Relaxed structures: Pnma Ni2Ge(001) on Imm2 Cu2GeTe3(010)

4 cells of Ni2Ge(001) on 3 of Cu2GeTe3(010), with [010] along [10-1]; the film is strained by +3.0% and −4.2% in the plane and +1.2% along its normal. The learned potential PET-MAD placed the film on the substrate, for up to three pairs of terminations. DFT then relaxed up to 6 Å on each side of the interface, with the rest of the substrate held and the rest of the film rigid, and the same atoms of each slab alone.

The interface (12 Cu, 38 Ge, 64 Ni and 18 Te atoms), relaxed in r2SCAN+rVV10:
132
Lattice="4.2799 5.8861 0 -8.5597 5.8861 0 0 0 40.32" pbc="T T F"
Te -2.147 4.366 7.181
Te 2.133 4.366 7.181
Te -2.147 10.252 7.181
Cu -4.285 5.487 7.86
Cu -0.005 5.487 7.86
Cu -4.285 11.373 7.86
Ge -2.143 3.132 9.434
Ge 2.137 3.132 9.434
Ge -2.143 9.018 9.434
Te -0.003 1.495 9.48
Te -4.283 7.382 9.48
Te -0.003 7.381 9.48
Cu 0.002 0.016 11.56
Te -6.418 4.535 11.636
Te -2.139 4.535 11.636
Te 2.141 4.535 11.636
Cu -4.278 5.902 11.56
Cu 0.002 5.902 11.56
Te -0.001 7.481 13.517
Te -4.244 7.448 13.595
Cu -6.419 8.746 13.553
Cu -2.128 8.815 13.571
Te -0.003 1.511 13.651
Cu -2.123 2.936 13.667
Te -6.087 4.44 15.635
Te 1.997 4.445 15.58
Ge -0.175 5.962 15.635
Te -2.374 4.37 15.851
Ge -8.465 5.977 15.903
Ge -4.244 6.405 16.056
Cu -5.185 3.683 17.864
Cu 1.793 3.833 18.019
Te -0.086 1.956 18.128
Te -4.145 9.384 18.28
Cu -2.52 3.847 18.403
Te -0.105 6.637 18.388
Ni -2.193 1.53 19.551
Ni -0.197 4.287 19.569
Ni -4.294 7.426 19.734
Ge -4.315 5.073 19.816
Ni -2.36 10.157 19.788
Ni -2.014 6.079 19.959
Ni -0.279 8.522 19.964
Ni 0.107 0.303 20.087
Ni 1.74 2.542 20.089
Ge 2.113 5.071 20.181
Ni -2.489 3.802 20.838
Ni -4.602 9.653 20.757
Ni -6.056 6.278 20.985
Ge -2.417 8.166 20.997
Ge -0.472 2.434 21.057
Ni 0.279 6.324 21.069
Ni -5.33 4.03 21.904
Ni -3.658 6.371 21.889
Ni 0.886 4.053 21.972
Ni 2.632 6.59 21.975
Ge -1.285 5.164 22.243
Ge -5.526 8.092 22.2
Ge -3.345 11.029 22.162
Ge 0.835 8.16 22.27
Ni 0.831 1.529 22.907
Ni -1.305 7.415 23.009
Ni 3.089 4.422 23.088
Ni -3.304 4.397 23.227
Ni -3.397 8.839 23.245
Ni -1.25 2.962 23.544
Ni -5.552 5.944 23.581
Ni 0.848 5.94 23.656
Ge 0.948 3.644 24.267
Ge -3.373 6.646 24.259
Ge 3.097 6.586 24.265
Ge -1.268 9.564 24.258
Ni -1.405 5.296 24.635
Ni -5.627 8.219 24.603
Ni -3.49 11.121 24.576
Ni 0.714 8.237 24.651
Ni 0.398 1.801 25.559
Ni -3.882 4.744 25.559
Ni 2.538 4.744 25.559
Ni -1.742 7.687 25.559
Ge -1.948 3.45 25.924
Ge -6.228 6.393 25.924
Ge 0.192 6.393 25.924
Ge -4.088 9.336 25.924
Ni 0.244 4.123 26.588
Ni -4.035 7.067 26.588
Ni 2.384 7.067 26.588
Ni -1.896 10.009 26.588
Ni -1.896 5.595 27.227
Ni -6.176 8.538 27.227
Ni 0.244 8.538 27.227
Ni -4.036 11.481 27.227
Ge 0.193 1.978 27.893
Ge -4.086 4.921 27.893
Ge 2.333 4.921 27.893
Ge -1.946 7.864 27.893
Ni -1.733 3.273 28.242
Ni -6.013 6.216 28.242
Ni 0.407 6.216 28.242
Ni -3.873 9.159 28.242
Ni 0.724 3.831 29.2
Ni -3.556 6.774 29.2
Ni 2.864 6.774 29.2
Ni -1.416 9.717 29.2
Ge -1.231 5.149 29.552
Ge -5.511 8.093 29.552
Ge 0.909 8.093 29.552
Ge -3.371 11.036 29.552
Ni 0.859 1.518 30.225
Ni -3.421 4.461 30.225
Ni 2.999 4.461 30.225
Ni -1.281 7.404 30.225
Ni -1.298 2.996 30.751
Ni -5.578 5.939 30.751
Ni 0.842 5.939 30.751
Ni -3.438 8.882 30.751
Ge 0.816 3.736 31.596
Ge -3.464 6.679 31.596
Ge 2.956 6.679 31.596
Ge -1.324 9.622 31.596
Ni -1.483 5.311 31.911
Ni -5.763 8.254 31.911
Ni 0.657 8.254 31.911
Ni -3.623 11.197 31.911
Ni 0.382 1.813 32.717
Ni -3.898 4.756 32.717
Ni 2.522 4.756 32.717
Ni -1.758 7.699 32.717
Ge -1.822 3.316 33.139
Ge -6.102 6.259 33.139
Ge 0.318 6.259 33.139
Ge -3.962 9.202 33.139

The strained slab of Pnma Ni2Ge(001) alone (32 Ge and 64 Ni atoms), relaxed in r2SCAN+rVV10:
96
Lattice="4.2799 5.8861 0 -8.5597 5.8861 0 0 0 26.88" pbc="T T F"
Ni -1.896 1.453 6.691
Ni 0.011 4.097 6.695
Ni -4.036 7.337 6.692
Ni -2.128 9.984 6.695
Ge -4.356 5.113 7.096
Ge 2.063 5.113 7.089
Ni -3.851 2.881 7.201
Ni -2.054 5.39 7.204
Ni -5.992 8.767 7.198
Ni -4.194 11.277 7.202
Ge 0.383 1.862 7.341
Ge -1.758 7.748 7.341
Ni -6.176 6.353 7.882
Ni 0.246 6.353 7.881
Ni -1.544 3.181 8.228
Ni -3.686 9.069 8.226
Ni -5.546 3.89 8.942
Ni 0.878 3.892 8.941
Ni -3.528 6.639 8.953
Ni 2.89 6.635 8.951
Ge -1.152 5.136 9.333
Ge -5.438 8.048 9.327
Ge 0.983 8.047 9.328
Ge -3.294 11.023 9.332
Ni 0.87 1.537 9.938
Ni -1.268 7.423 9.94
Ni -3.32 4.403 10.074
Ni 3.1 4.403 10.076
Ni -5.536 5.927 10.577
Ni 0.884 5.927 10.579
Ni -1.205 2.952 10.694
Ni -3.345 8.838 10.693
Ge 0.992 3.647 11.266
Ge -3.305 6.569 11.272
Ge 3.116 6.569 11.271
Ge -1.149 9.533 11.267
Ni -1.359 5.291 11.67
Ni -5.654 8.209 11.67
Ni 0.765 8.21 11.67
Ni -3.498 11.177 11.67
Ni 0.448 1.782 12.584
Ni -3.832 4.725 12.584
Ni 2.588 4.725 12.584
Ni -1.692 7.668 12.584
Ge -1.898 3.431 12.949
Ge -6.178 6.374 12.949
Ge 0.242 6.374 12.949
Ge -4.038 9.317 12.949
Ni 0.294 4.105 13.613
Ni -3.986 7.048 13.613
Ni 2.434 7.048 13.613
Ni -1.845 9.991 13.613
Ni -1.846 5.576 14.253
Ni -6.126 8.519 14.253
Ni 0.294 8.519 14.253
Ni -3.986 11.462 14.253
Ge 0.244 1.959 14.919
Ge -4.036 4.902 14.919
Ge 2.383 4.902 14.919
Ge -1.896 7.845 14.919
Ni -1.683 3.254 15.267
Ni -5.963 6.197 15.267
Ni 0.457 6.197 15.267
Ni -3.823 9.141 15.267
Ni 0.774 3.812 16.226
Ni -3.506 6.755 16.226
Ni 2.914 6.755 16.226
Ni -1.366 9.698 16.226
Ge -1.181 5.131 16.577
Ge -5.461 8.074 16.577
Ge 0.959 8.074 16.577
Ge -3.321 11.017 16.577
Ni 0.909 1.499 17.25
Ni -3.371 4.442 17.25
Ni 3.049 4.442 17.25
Ni -1.231 7.386 17.25
Ni -1.248 2.978 17.776
Ni -5.528 5.921 17.776
Ni 0.892 5.921 17.776
Ni -3.388 8.864 17.776
Ge 0.866 3.717 18.621
Ge -3.414 6.66 18.621
Ge 3.006 6.66 18.621
Ge -1.274 9.604 18.621
Ni -1.433 5.292 18.936
Ni -5.713 8.235 18.936
Ni 0.707 8.235 18.936
Ni -3.573 11.178 18.936
Ni 0.432 1.795 19.742
Ni -3.848 4.738 19.742
Ni 2.572 4.738 19.742
Ni -1.708 7.681 19.742
Ge -1.772 3.297 20.164
Ge -6.052 6.24 20.164
Ge 0.368 6.24 20.164
Ge -3.912 9.183 20.164

The interface (12 Cu, 38 Ge, 64 Ni and 18 Te atoms), relaxed in r2SCAN+rVV10:
132
Lattice="4.2799 5.8861 0 -8.5597 5.8861 0 0 0 40.32" pbc="T T F"
Te -2.147 4.366 7.234
Te 2.133 4.366 7.234
Te -2.147 10.252 7.234
Cu -4.285 5.487 7.914
Cu -0.005 5.487 7.914
Cu -4.285 11.373 7.914
Te -0.003 1.495 9.534
Ge -2.143 3.132 9.488
Ge 2.137 3.132 9.488
Te -4.283 7.382 9.534
Te -0.003 7.381 9.534
Ge -2.143 9.018 9.488
Cu 0.002 0.016 11.613
Cu -4.278 5.902 11.613
Cu 0.002 5.902 11.613
Te -6.418 4.535 11.689
Te -2.139 4.535 11.689
Te 2.141 4.535 11.689
Te 0.009 1.624 13.533
Cu -6.326 8.679 13.538
Te 0.035 7.542 13.594
Cu -2.17 8.789 13.69
Cu -2.106 3.026 13.773
Te -4.236 7.291 13.754
Te 2.126 4.405 15.514
Ge -8.487 5.867 15.515
Ge 0.154 6.228 15.861
Te -2.152 10.107 15.942
Te -1.926 4.458 15.956
Ge -4.24 6.02 16.127
Te 0.073 1.517 17.639
Cu 1.525 3.64 17.827
Te -0.12 7.74 18.323
Te -4.942 7.989 18.28
Cu -1.193 3.858 18.39
Cu -3.046 9.963 18.381
Ni -5.359 10.033 19.605
Ni -3.339 3.59 19.7
Ni -7.96 6.128 19.711
Ni -1.305 6.063 19.661
Ge -5.401 4.71 19.909
Ge 0.9 4.678 19.875
Ge -2.999 7.573 20.04
Ge -1.127 1.763 20.146
Ni 0.973 6.955 20.639
Ni -5.425 6.975 20.655
Ni -3.203 9.837 20.811
Ni -1.14 3.958 20.874
Ni -3.298 5.539 21.252
Ni 0.93 2.51 21.412
Ni -1.132 8.442 21.388
Ni 3.112 5.625 21.488
Ge -5.416 9.162 21.829
Ge -3.281 3.29 22.014
Ge -7.439 6.145 21.976
Ge -1.099 6.167 22
Ni -5.497 4.878 22.349
Ni 0.855 4.87 22.304
Ni -3.475 7.829 22.354
Ni -1.396 1.987 22.496
Ni -5.888 7.317 23.249
Ni -1.659 4.361 23.333
Ni 0.471 7.289 23.278
Ni -3.827 10.213 23.28
Ge -1.878 8.947 23.645
Ge 0.291 3.059 23.656
Ge -3.966 5.994 23.653
Ge 2.391 5.98 23.705
Ni 0.346 0.785 24.291
Ni -3.961 3.73 24.342
Ni 2.478 3.711 24.309
Ni -1.802 6.689 24.329
Ni -1.816 2.266 25.017
Ni -6.082 5.21 24.951
Ni 0.342 5.202 24.963
Ni -3.946 8.15 24.964
Ge -1.852 4.523 25.626
Ge -6.132 7.466 25.626
Ge 0.288 7.466 25.626
Ge -3.992 10.409 25.626
Ni 0.495 2.873 25.992
Ni -3.785 5.816 25.992
Ni 2.635 5.816 25.992
Ni -1.645 8.759 25.992
Ni -3.461 3.438 26.919
Ni -7.741 6.381 26.919
Ni -1.321 6.381 26.919
Ni -5.601 9.325 26.919
Ge -1.115 1.789 27.284
Ge -5.395 4.732 27.284
Ge 1.025 4.732 27.284
Ge -3.255 7.676 27.284
Ni -1.167 4.059 27.948
Ni -5.447 7.002 27.948
Ni 0.973 7.002 27.948
Ni -3.307 9.945 27.948
Ni 0.986 2.569 28.534
Ni -3.294 5.512 28.534
Ni 3.126 5.512 28.534
Ni -1.154 8.455 28.534
Ge -3.264 3.269 29.29
Ge -7.544 6.212 29.29
Ge -1.124 6.212 29.29
Ge -5.404 9.155 29.29
Ni -1.328 1.96 29.59
Ni -5.608 4.903 29.59
Ni 0.812 4.903 29.59
Ni -3.468 7.846 29.59
Ni -1.625 4.339 30.562
Ni -5.905 7.282 30.562
Ni 0.515 7.282 30.562
Ni -3.765 10.225 30.562
Ge 0.375 2.978 30.843
Ge -3.905 5.921 30.843
Ge 2.515 5.921 30.843
Ge -1.765 8.864 30.843
Ni 0.434 0.719 31.768
Ni -3.846 3.662 31.768
Ni 2.574 3.662 31.768
Ni -1.706 6.606 31.768
Ni -1.733 2.219 32.086
Ni -6.013 5.162 32.086
Ni 0.407 5.162 32.086
Ni -3.873 8.105 32.086
Ge -1.722 4.43 32.989
Ge -6.001 7.373 32.989
Ge 0.418 7.373 32.989
Ge -3.862 10.317 32.989
Ni 0.542 2.859 33.076
Ni -3.738 5.802 33.076
Ni 2.682 5.802 33.076
Ni -1.598 8.745 33.076

The strained slab of Pnma Ni2Ge(001) alone (32 Ge and 64 Ni atoms), relaxed in r2SCAN+rVV10:
96
Lattice="4.2799 5.8861 0 -8.5597 5.8861 0 0 0 26.88" pbc="T T F"
Ni -3.494 3.447 6.813
Ni -7.775 6.39 6.813
Ni -1.354 6.39 6.813
Ni -5.634 9.334 6.813
Ge -1.215 1.864 6.908
Ge -5.494 4.807 6.908
Ge 0.925 4.808 6.908
Ge -3.355 7.751 6.908
Ni -1.228 4.089 7.781
Ni -5.508 7.032 7.781
Ni 0.913 7.031 7.781
Ni -3.367 9.975 7.781
Ni 0.875 2.649 8.106
Ni -3.404 5.592 8.105
Ni 3.017 5.592 8.109
Ni -1.264 8.535 8.107
Ge -3.319 3.319 9.045
Ge -7.596 6.262 9.045
Ge -1.177 6.262 9.045
Ge -5.458 9.204 9.045
Ni -1.312 1.951 9.338
Ni -5.589 4.892 9.338
Ni 0.829 4.893 9.338
Ni -3.451 7.836 9.338
Ni -1.613 4.338 10.29
Ni -5.89 7.279 10.291
Ni 0.529 7.28 10.29
Ni -3.753 10.224 10.29
Ge 0.319 3.027 10.616
Ge -3.958 5.969 10.615
Ge 2.462 5.969 10.615
Ge -1.821 8.914 10.616
Ni 0.351 0.781 11.325
Ni -3.93 3.723 11.326
Ni 2.49 3.723 11.326
Ni -1.788 6.668 11.326
Ni -1.772 2.243 11.95
Ni -6.052 5.186 11.95
Ni 0.368 5.186 11.951
Ni -3.912 8.13 11.95
Ge -1.822 4.505 12.615
Ge -6.102 7.448 12.615
Ge 0.318 7.448 12.615
Ge -3.962 10.391 12.615
Ni 0.525 2.855 12.981
Ni -3.755 5.798 12.981
Ni 2.665 5.798 12.981
Ni -1.615 8.741 12.981
Ni -3.431 3.42 13.908
Ni -7.711 6.363 13.908
Ni -1.291 6.363 13.908
Ni -5.571 9.306 13.908
Ge -1.085 1.771 14.273
Ge -5.365 4.714 14.273
Ge 1.055 4.714 14.273
Ge -3.225 7.657 14.273
Ni -1.137 4.04 14.938
Ni -5.417 6.983 14.938
Ni 1.003 6.983 14.938
Ni -3.277 9.926 14.938
Ni 1.016 2.551 15.523
Ni -3.264 5.494 15.523
Ni 3.156 5.494 15.523
Ni -1.124 8.437 15.523
Ge -3.234 3.251 16.279
Ge -7.513 6.194 16.279
Ge -1.094 6.194 16.279
Ge -5.374 9.137 16.279
Ni -1.298 1.941 16.58
Ni -5.578 4.884 16.58
Ni 0.842 4.884 16.58
Ni -3.438 7.827 16.58
Ni -1.595 4.32 17.551
Ni -5.875 7.263 17.551
Ni 0.545 7.263 17.551
Ni -3.735 10.206 17.551
Ge 0.405 2.959 17.832
Ge -3.875 5.902 17.832
Ge 2.545 5.902 17.832
Ge -1.735 8.845 17.832
Ni 0.464 0.701 18.758
Ni -3.816 3.644 18.758
Ni 2.604 3.644 18.758
Ni -1.676 6.587 18.758
Ni -1.703 2.201 19.075
Ni -5.983 5.144 19.075
Ni 0.437 5.144 19.075
Ni -3.843 8.087 19.075
Ge -1.692 4.412 19.978
Ge -5.971 7.355 19.978
Ge 0.449 7.355 19.978
Ge -3.831 10.298 19.978
Ni 0.572 2.841 20.065
Ni -3.708 5.784 20.065
Ni 2.712 5.784 20.065
Ni -1.568 8.727 20.065

The interface (12 Cu, 38 Ge, 64 Ni and 18 Te atoms), relaxed in r2SCAN+rVV10:
132
Lattice="4.2799 5.8861 0 -8.5597 5.8861 0 0 0 40.32" pbc="T T F"
Te -2.147 4.366 7.08
Te 2.133 4.366 7.08
Te -2.147 10.252 7.08
Cu -4.285 5.487 7.76
Cu -0.005 5.487 7.76
Cu -4.285 11.373 7.76
Ge -2.143 3.132 9.334
Ge 2.137 3.132 9.334
Ge -2.143 9.018 9.334
Te -0.003 1.495 9.38
Te -4.283 7.382 9.38
Te -0.003 7.381 9.38
Cu 0.002 0.016 11.459
Te -6.418 4.535 11.535
Te -2.139 4.535 11.535
Te 2.141 4.535 11.535
Cu -4.278 5.902 11.459
Cu 0.002 5.902 11.459
Te -4.262 7.496 13.429
Te -0.008 1.551 13.475
Cu -2.132 2.905 13.466
Cu 2.128 2.93 13.537
Te 0.044 7.4 13.547
Cu -2.081 8.79 13.504
Te -6.472 4.471 15.544
Te -1.946 4.451 15.504
Ge -4.172 5.929 15.487
Ge -0.124 0.133 15.685
Te 2.081 4.257 15.733
Ge 0.087 6.242 15.964
Te -4.006 7.378 17.693
Cu -6.371 8.623 17.825
Cu -2.002 3.654 17.925
Cu -2.61 9.548 17.907
Te -0.224 1.721 17.961
Te -0.164 8.669 18.07
Ge -1.3 5.019 19.713
Ge -3.354 10.857 19.773
Ni 0.822 3.405 20.013
Ni 3.253 6.373 20.037
Ge 1.183 7.542 19.95
Ge -5.636 7.896 19.956
Ni -3.543 6.503 20.103
Ni -1.457 9.497 20.128
Ni -1.581 3.026 21.018
Ni 0.493 5.705 21.04
Ni -5.939 5.93 21.102
Ni -3.82 8.897 21.071
Ge 2.485 4.522 21.297
Ge -3.97 4.553 21.298
Ge -1.863 7.559 21.318
Ge 0.313 1.687 21.476
Ni -1.852 5.319 22.06
Ni 0.318 8.195 22.061
Ni -3.968 11.193 22.104
Ni -6.082 8.233 22.246
Ni 0.324 3.796 22.727
Ni -3.939 6.749 22.694
Ni 2.465 6.753 22.678
Ni -1.821 9.705 22.67
Ge -1.887 3.134 23.355
Ge -6.131 6.057 23.419
Ge 0.269 6.07 23.366
Ge -3.998 9.01 23.4
Ni -3.833 4.439 23.712
Ni 2.602 4.457 23.709
Ni -1.674 7.394 23.713
Ni 0.466 1.486 23.786
Ni -1.339 4.978 24.649
Ni -5.611 7.928 24.709
Ni 0.807 7.921 24.66
Ni -3.493 10.868 24.675
Ge 1.019 3.349 25.037
Ge -3.26 6.276 25.026
Ge 3.129 6.282 25.033
Ge -1.122 9.22 25.034
Ni -1.18 2.655 25.704
Ni -5.46 5.598 25.704
Ni 0.96 5.598 25.704
Ni -3.32 8.541 25.704
Ni -3.319 4.127 26.341
Ni -7.598 7.07 26.341
Ni -1.179 7.07 26.341
Ni -5.459 10.013 26.341
Ge -1.126 4.8 27.007
Ge -5.406 7.743 27.007
Ge 1.014 7.743 27.007
Ge -3.266 10.687 27.007
Ni 0.806 3.507 27.373
Ni -3.474 6.45 27.373
Ni 2.946 6.45 27.373
Ni -1.334 9.394 27.373
Ni -1.658 2.942 28.3
Ni -5.937 5.885 28.3
Ni 0.482 5.885 28.3
Ni -3.797 8.828 28.3
Ge 0.287 1.641 28.673
Ge -3.993 4.584 28.673
Ge 2.427 4.584 28.673
Ge -1.853 7.527 28.673
Ni -1.788 5.259 29.357
Ni -6.068 8.202 29.357
Ni 0.351 8.202 29.357
Ni -3.928 11.145 29.357
Ni 0.367 3.778 29.948
Ni -3.913 6.721 29.948
Ni 2.507 6.721 29.948
Ni -1.773 9.664 29.948
Ge -1.848 3.105 30.619
Ge -6.128 6.048 30.619
Ge 0.292 6.048 30.619
Ge -3.988 8.991 30.619
Ni 0.499 1.476 30.986
Ni -3.781 4.419 30.986
Ni 2.639 4.419 30.986
Ni -1.641 7.362 30.986
Ni -1.255 4.915 31.941
Ni -5.535 7.858 31.941
Ni 0.885 7.858 31.941
Ni -3.395 10.801 31.941
Ge 1.12 3.272 32.597
Ge -3.16 6.215 32.597
Ge 3.26 6.215 32.597
Ge -1.02 9.158 32.597
Ni -1.093 2.604 32.753
Ni -5.373 5.547 32.753
Ni 1.047 5.547 32.753
Ni -3.233 8.49 32.753
Ni -3.109 3.971 33.25
Ni -7.389 6.914 33.25
Ni -0.969 6.914 33.25
Ni -5.249 9.857 33.25

The strained slab of Pnma Ni2Ge(001) alone (32 Ge and 64 Ni atoms), relaxed in r2SCAN+rVV10:
96
Lattice="4.2799 5.8861 0 -8.5597 5.8861 0 0 0 26.88" pbc="T T F"
Ge -1.251 4.936 6.669
Ge -5.531 7.879 6.669
Ge 0.889 7.879 6.669
Ge -3.391 10.822 6.669
Ni 0.735 3.557 7.141
Ni -3.545 6.5 7.141
Ni 2.875 6.5 7.141
Ni -1.405 9.443 7.141
Ni -1.655 2.988 7.953
Ni -5.935 5.931 7.953
Ni 0.485 5.931 7.953
Ni -3.795 8.874 7.953
Ge 0.296 1.642 8.27
Ge -3.984 4.585 8.27
Ge 2.436 4.585 8.27
Ge -1.844 7.529 8.27
Ni -1.831 5.301 9.022
Ni -6.111 8.245 9.022
Ni 0.309 8.245 9.022
Ni -3.971 11.188 9.022
Ni 0.288 3.838 9.652
Ni -3.992 6.781 9.652
Ni 2.428 6.781 9.652
Ni -1.852 9.724 9.652
Ge -1.901 3.152 10.295
Ge -6.181 6.095 10.295
Ge 0.239 6.095 10.295
Ge -4.041 9.038 10.295
Ni 0.426 1.524 10.645
Ni -3.854 4.467 10.645
Ni 2.566 4.467 10.645
Ni -1.714 7.41 10.645
Ni -1.372 5.006 11.595
Ni -5.652 7.949 11.595
Ni 0.768 7.949 11.595
Ni -3.512 10.892 11.595
Ge 0.981 3.36 11.955
Ge -3.299 6.303 11.955
Ge 3.121 6.303 11.955
Ge -1.159 9.246 11.955
Ni -1.213 2.678 12.625
Ni -5.493 5.622 12.625
Ni 0.927 5.622 12.625
Ni -3.353 8.565 12.625
Ni -3.352 4.15 13.262
Ni -7.632 7.093 13.262
Ni -1.212 7.093 13.262
Ni -5.492 10.036 13.262
Ge -1.16 4.824 13.928
Ge -5.44 7.767 13.928
Ge 0.98 7.767 13.928
Ge -3.3 10.71 13.928
Ni 0.773 3.531 14.294
Ni -3.507 6.474 14.294
Ni 2.913 6.474 14.294
Ni -1.367 9.417 14.294
Ni -1.691 2.966 15.22
Ni -5.971 5.909 15.22
Ni 0.449 5.909 15.22
Ni -3.831 8.852 15.22
Ge 0.254 1.664 15.594
Ge -4.026 4.607 15.594
Ge 2.393 4.607 15.594
Ge -1.886 7.55 15.594
Ni -1.822 5.282 16.278
Ni -6.102 8.226 16.278
Ni 0.318 8.226 16.278
Ni -3.962 11.169 16.278
Ni 0.333 3.802 16.869
Ni -3.946 6.745 16.869
Ni 2.473 6.745 16.869
Ni -1.806 9.688 16.869
Ge -1.881 3.129 17.54
Ge -6.161 6.072 17.54
Ge 0.259 6.072 17.54
Ge -4.021 9.015 17.54
Ni 0.465 1.5 17.906
Ni -3.814 4.443 17.906
Ni 2.605 4.443 17.906
Ni -1.675 7.386 17.906
Ni -1.288 4.939 18.862
Ni -5.568 7.882 18.862
Ni 0.852 7.882 18.862
Ni -3.428 10.825 18.862
Ge 1.086 3.296 19.518
Ge -3.194 6.239 19.518
Ge 3.226 6.239 19.518
Ge -1.054 9.182 19.518
Ni -1.127 2.628 19.674
Ni -5.407 5.571 19.674
Ni 1.013 5.571 19.674
Ni -3.267 8.514 19.674
Ni -3.143 3.994 20.171
Ni -7.423 6.937 20.171
Ni -1.003 6.937 20.171
Ni -5.283 9.88 20.171
